Relaxed structures: F-43m BP(110) on I-42d AgInTe2(110)

4 cells of BP(110) on 1 of AgInTe2(110), with [1-1-1] along [1-11]; the film is strained by +1.5% and −0.9% in the plane and −0.1% along its normal. The learned potential PET-MAD placed the film on the substrate, for up to three pairs of terminations. DFT then relaxed up to 6 Å on each side of the interface, with the rest of the substrate held and the rest of the film rigid, and the same atoms of each slab alone.

The interface (10 Ag, 56 B, 10 In, 56 P and 20 Te atoms), relaxed in r2SCAN+rVV10:
152
Lattice="7.8335 0 0 -2.446 7.4418 0 0 0 57.6" pbc="T T F"
Te -1.247 6.55 6.837
Te 3.864 2.847 7.338
In 6.213 4.16 8.036
Ag 3.363 0.159 8.088
Ag -2.165 7.149 9.359
Te 0.016 2.611 9.667
In 2.587 3.719 9.66
Te 2.865 6.512 9.67
In 3.917 0 11.912
Te 3.99 2.807 11.932
Ag -1.223 3.721 11.912
Te -1.173 6.496 11.892
In 0 0 14.209
Te 0.073 2.807 14.189
Ag 2.694 3.721 14.209
Te 2.744 6.496 14.228
Ag 3.917 0 16.506
Te 3.967 2.775 16.486
In -1.223 3.721 16.506
Te -1.15 6.527 16.525
Ag 0 0 18.802
Te 0.05 2.775 18.822
In 2.694 3.721 18.802
Te 2.767 6.527 18.783
In 3.917 0 21.099
Te 3.99 2.807 21.119
Ag -1.223 3.721 21.099
Te -1.173 6.496 21.08
In 0 0 23.396
Te 0.073 2.807 23.376
Ag 2.694 3.721 23.396
Te 2.744 6.496 23.416
Ag 3.824 0.022 25.647
In 6.353 3.493 25.575
Te -1.199 6.306 25.555
Te 3.694 2.766 25.854
Ag 0.068 0.016 27.644
Te 0.265 2.671 27.592
Te 1.409 6.115 28.3
In 4.412 3.605 28.436
P 4.784 6.795 29.835
P 4.76 1.337 29.945
B 0.309 3.201 29.876
B 5.517 5.016 29.912
P 2.261 3.15 29.958
P -0.333 5.007 29.953
B 2.823 6.896 29.975
B 2.915 1.422 30.319
P -0.436 2.207 31.442
B 0.098 0.319 31.453
P 2.049 0.282 31.524
P 4.878 4.095 31.55
B 5.451 2.242 31.553
B 2.907 4.112 31.569
B 0.284 5.912 31.567
P 2.23 5.95 31.562
B 2.793 1.29 33.119
P 4.761 1.292 33.126
B 0.236 3.132 33.085
P 2.197 3.154 33.127
P -0.389 4.986 33.143
B 5.498 5.021 33.144
B 2.913 6.871 33.145
P 4.865 6.876 33.109
B 0.159 0.353 34.712
P 2.119 0.35 34.718
P -0.445 2.213 34.705
B 5.425 2.216 34.725
B 2.856 4.074 34.733
P 4.813 4.077 34.727
B 0.291 5.93 34.726
P 2.245 5.936 34.731
B 2.793 1.284 36.321
P 4.754 1.285 36.32
B 0.224 3.144 36.321
P 2.184 3.146 36.32
P -0.386 5.006 36.32
B 5.487 5.005 36.321
B 2.917 6.865 36.321
P 4.878 6.867 36.32
B 0.162 0.353 37.919
P 2.122 0.355 37.919
P -0.448 2.216 37.919
B 5.425 2.214 37.919
B 2.855 4.074 37.919
P 4.816 4.076 37.919
B 0.286 5.935 37.919
P 2.246 5.937 37.919
B 2.793 1.284 39.517
P 4.754 1.285 39.517
B 0.224 3.144 39.517
P 2.184 3.146 39.517
P -0.386 5.006 39.517
B 5.487 5.005 39.517
B 2.917 6.865 39.517
P 4.878 6.867 39.517
B 0.162 0.353 41.115
P 2.122 0.355 41.115
P -0.448 2.216 41.115
B 5.425 2.214 41.115
B 2.855 4.074 41.115
P 4.816 4.076 41.115
B 0.286 5.935 41.115
P 2.246 5.937 41.115
B 2.793 1.284 42.714
P 4.754 1.285 42.714
B 0.224 3.144 42.714
P 2.184 3.146 42.714
P -0.386 5.006 42.714
B 5.487 5.005 42.714
B 2.917 6.865 42.714
P 4.878 6.867 42.714
B 0.162 0.353 44.312
P 2.122 0.355 44.312
P -0.448 2.216 44.312
B 5.425 2.214 44.312
B 2.855 4.074 44.312
P 4.816 4.076 44.312
B 0.286 5.935 44.312
P 2.246 5.937 44.312
B 2.793 1.284 45.911
P 4.754 1.285 45.91
B 0.224 3.144 45.911
P 2.184 3.146 45.91
P -0.386 5.006 45.91
B 5.487 5.005 45.911
B 2.917 6.865 45.911
P 4.878 6.867 45.91
B 0.162 0.355 47.5
P 2.122 0.357 47.511
P -0.448 2.218 47.511
B 5.425 2.215 47.5
B 2.855 4.075 47.5
P 4.816 4.078 47.511
B 0.286 5.936 47.5
P 2.246 5.939 47.511
B 2.789 1.28 49.126
P 4.73 1.256 49.106
B 0.219 3.141 49.126
P 2.16 3.117 49.106
P -0.41 4.977 49.106
B 5.483 5.001 49.126
P 4.854 6.838 49.106
B 2.913 6.862 49.126
B 0.294 0.543 50.359
B 5.557 2.404 50.359
B 2.987 4.264 50.359
B 0.417 6.125 50.359
P 2.137 0.383 50.828
P -0.433 2.244 50.828
P 4.831 4.104 50.828
P 2.261 5.964 50.828

The strained slab of F-43m BP(110) alone (56 B and 56 P atoms), relaxed in r2SCAN+rVV10:
112
Lattice="7.8335 0 0 -2.446 7.4418 0 0 0 34.56" pbc="T T F"
P 4.697 1.304 6.768
P 2.127 3.165 6.768
P -0.443 5.025 6.769
P 4.821 6.885 6.769
B 2.854 1.464 7.24
B 0.284 3.324 7.24
B 5.548 5.184 7.24
B 2.978 7.045 7.24
B 0.078 0.335 8.479
P 2.018 0.31 8.481
P -0.552 2.17 8.481
B 5.342 2.195 8.479
P 4.712 4.03 8.481
B 2.772 4.056 8.479
B 0.202 5.917 8.479
P 2.142 5.891 8.481
B 2.714 1.269 10.093
P 4.67 1.266 10.078
B 0.143 3.129 10.092
P 2.1 3.127 10.078
P -0.47 4.987 10.078
B 5.407 4.99 10.092
B 2.837 6.85 10.093
P 4.794 6.848 10.078
B 0.078 0.332 11.682
P 2.037 0.333 11.683
P -0.533 2.194 11.683
B 5.341 2.192 11.682
B 2.772 4.053 11.682
P 4.731 4.054 11.683
B 0.201 5.914 11.682
P 2.16 5.915 11.683
B 2.711 1.264 13.28
P 4.671 1.266 13.28
B 0.141 3.124 13.28
P 2.101 3.126 13.28
P -0.469 4.987 13.28
B 5.405 4.985 13.28
B 2.835 6.845 13.28
P 4.795 6.847 13.28
B 0.079 0.334 14.878
P 2.039 0.335 14.878
P -0.531 2.196 14.878
B 5.343 2.194 14.878
B 2.773 4.055 14.878
P 4.733 4.056 14.878
B 0.203 5.915 14.878
P 2.163 5.917 14.878
B 2.711 1.264 16.477
P 4.671 1.266 16.477
B 0.141 3.124 16.477
P 2.101 3.126 16.477
P -0.469 4.987 16.477
B 5.405 4.985 16.477
B 2.835 6.845 16.477
P 4.795 6.847 16.477
B 0.079 0.334 18.075
P 2.039 0.335 18.075
P -0.531 2.196 18.075
B 5.343 2.194 18.075
B 2.773 4.055 18.075
P 4.733 4.056 18.075
B 0.203 5.915 18.075
P 2.163 5.917 18.075
B 2.711 1.264 19.673
P 4.671 1.266 19.673
B 0.141 3.124 19.673
P 2.101 3.126 19.673
P -0.469 4.987 19.673
B 5.405 4.985 19.673
B 2.835 6.845 19.673
P 4.795 6.847 19.673
B 0.079 0.334 21.272
P 2.039 0.335 21.271
P -0.531 2.196 21.271
B 5.343 2.194 21.272
B 2.773 4.055 21.272
P 4.733 4.056 21.271
B 0.203 5.915 21.272
P 2.163 5.917 21.271
B 2.711 1.264 22.87
P 4.671 1.266 22.87
B 0.141 3.124 22.87
P 2.101 3.126 22.87
P -0.469 4.987 22.87
B 5.405 4.985 22.87
B 2.835 6.845 22.87
P 4.795 6.847 22.87
B 0.079 0.335 24.459
P 2.039 0.338 24.471
P -0.531 2.198 24.471
B 5.343 2.195 24.459
B 2.773 4.056 24.459
P 4.733 4.058 24.471
B 0.203 5.916 24.459
P 2.163 5.919 24.471
P 4.647 1.236 26.065
B 2.707 1.26 26.085
B 0.137 3.121 26.085
P 2.078 3.097 26.065
P -0.492 4.957 26.065
B 5.4 4.981 26.085
B 2.83 6.842 26.085
P 4.771 6.818 26.065
B 0.211 0.523 27.318
B 5.475 2.384 27.318
B 2.905 4.245 27.318
B 0.335 6.105 27.318
P 2.054 0.363 27.788
P -0.515 2.224 27.788
P 4.748 4.084 27.788
P 2.178 5.945 27.788
